Relaxed surfaces of Ac2OsO6 (P21/c)

Miller indices refer to the conventional cell with roughly a = 5.7 Å, b = 6.5 Å, c = 9.3 Å, beta = 122.3°. A slab's termination, or an adsorbate's site, needn't be the most stable one. Unless it was free, the lattice is the bulk crystal's, which may come from another functional.

A (10-2) slab (8 Ac, 24 O and 4 Os atoms), relaxed in r2SCAN:
36
Lattice="6.5316 0 0 0 10.1009 0 0 0 23.1861" pbc="T T F"
O 0.39 1.42 8.053
O 2.876 6.471 8.053
O 4.186 3.879 8.321
O 5.612 8.929 8.321
Ac 2.675 1.948 8.956
O 1.5 4.333 9.024
Ac 0.591 6.998 8.956
O 1.766 9.383 9.024
Os 6.512 0.129 9.255
Os 3.285 5.179 9.255
O 4.769 0.971 9.712
O 5.029 6.021 9.712
Ac 5.945 3.44 10.384
Ac 3.852 8.49 10.384
O 0.909 1.346 10.575
O 2.357 6.397 10.575
O 3.475 3.953 10.821
O 6.323 9.004 10.821
O 0.209 4.743 12.365
O 3.057 9.794 12.365
O 5.623 2.299 12.611
O 4.175 7.35 12.611
Ac 0.586 0.206 12.802
Ac 2.679 5.257 12.802
O 1.763 2.675 13.474
O 1.503 7.726 13.474
Os 0.019 3.517 13.931
Os 3.246 8.567 13.931
Ac 3.857 1.698 14.23
O 4.765 4.364 14.162
Ac 5.941 6.748 14.23
O 5.032 9.414 14.162
O 0.92 4.818 14.865
O 2.346 9.868 14.865
O 6.142 2.226 15.134
O 3.655 7.276 15.133

A (10-2) slab with H added as an adsorbate (8 Ac, 1 H, 24 O and 4 Os atoms, net moment 1 μB), relaxed in r2SCAN with the first 18 atoms held:
37
Lattice="6.5316 0 0 0 10.1009 0 0 0 23.1861" pbc="T T F"
O 0.39 1.42 6.803
O 2.876 6.471 6.803
O 4.186 3.879 7.071
O 5.612 8.929 7.071
Ac 2.675 1.948 7.706
Ac 0.591 6.998 7.706
O 1.5 4.333 7.774
O 1.766 9.383 7.774
Os 6.512 0.129 8.005
Os 3.285 5.179 8.005
O 4.769 0.971 8.462
O 5.029 6.021 8.462
Ac 5.945 3.44 9.134
Ac 3.852 8.49 9.134
O 0.909 1.346 9.325
O 2.357 6.397 9.325
O 3.475 3.953 9.571
O 6.323 9.004 9.571
O 0.213 4.845 11.073
O 3.085 9.825 11.132
O 5.617 2.227 11.375
O 4.188 7.38 11.375
Ac 0.59 0.187 11.549
Ac 2.688 5.302 11.576
O 1.745 2.705 12.169
O 1.514 7.762 12.227
Os 0.012 3.583 12.539
Os 3.266 8.589 12.698
Ac 3.836 1.721 12.935
O 4.754 4.355 12.856
O 5.045 9.425 12.945
Ac 5.974 6.764 13.016
O 0.9 4.87 13.618
O 2.36 9.895 13.631
O 3.659 7.29 13.899
O 6.171 2.168 13.987
H 0.077 2.379 14.816

A (10-2) slab (8 Ac, 24 O and 4 Os atoms), relaxed in HSE06+D4 with the first 18 atoms held:
36
Lattice="6.5316 0 0 0 10.1009 0 0 0 23.1861" pbc="T T F"
O 0.39 1.42 6.803
O 2.876 6.471 6.803
O 4.186 3.879 7.071
O 5.612 8.929 7.071
Ac 2.675 1.948 7.706
Ac 0.591 6.998 7.706
O 1.5 4.333 7.774
O 1.766 9.383 7.774
Os 6.512 0.129 8.005
Os 3.285 5.179 8.005
O 4.769 0.971 8.462
O 5.029 6.021 8.462
Ac 5.945 3.44 9.134
Ac 3.852 8.49 9.134
O 0.909 1.346 9.325
O 2.357 6.397 9.325
O 3.475 3.953 9.571
O 6.323 9.004 9.571
O 0.213 4.757 11.062
O 3.053 9.807 11.062
O 5.653 2.308 11.294
O 4.144 7.359 11.294
Ac 0.595 0.21 11.508
Ac 2.671 5.26 11.508
O 1.74 2.695 12.173
O 1.526 7.745 12.173
Os 0.004 3.53 12.626
Os 3.262 8.58 12.626
Ac 3.845 1.699 12.797
O 4.758 4.368 12.798
Ac 5.953 6.749 12.797
O 5.04 9.418 12.798
O 0.884 4.825 13.545
O 2.382 9.875 13.545
O 6.089 2.26 13.803
O 3.708 7.311 13.803

A (10-2) slab with H added as an adsorbate (8 Ac, 1 H, 24 O and 4 Os atoms, net moment 1 μB), relaxed in HSE06+D4 with the first 18 atoms held:
37
Lattice="6.5316 0 0 0 10.1009 0 0 0 23.1861" pbc="T T F"
O 0.39 1.42 6.803
O 2.876 6.471 6.803
O 4.186 3.879 7.071
O 5.612 8.929 7.071
Ac 2.675 1.948 7.706
Ac 0.591 6.998 7.706
O 1.5 4.333 7.774
O 1.766 9.383 7.774
Os 6.512 0.129 8.005
Os 3.285 5.179 8.005
O 4.769 0.971 8.462
O 5.029 6.021 8.462
Ac 5.945 3.44 9.134
Ac 3.852 8.49 9.134
O 0.909 1.346 9.325
O 2.357 6.397 9.325
O 3.475 3.953 9.571
O 6.323 9.004 9.571
O 0.226 4.857 11.015
O 3.078 9.836 11.072
O 5.646 2.24 11.306
O 4.158 7.388 11.31
Ac 0.597 0.196 11.504
Ac 2.681 5.302 11.529
O 1.732 2.733 12.115
O 1.537 7.784 12.179
Os 0.008 3.6 12.479
Os 3.278 8.605 12.64
O 4.756 4.365 12.741
Ac 3.828 1.723 12.762
Ac 5.982 6.771 12.837
O 5.049 9.437 12.831
O 0.869 4.889 13.542
O 2.387 9.906 13.551
O 3.711 7.332 13.82
O 6.131 2.194 13.895
H 6.513 2.402 14.747
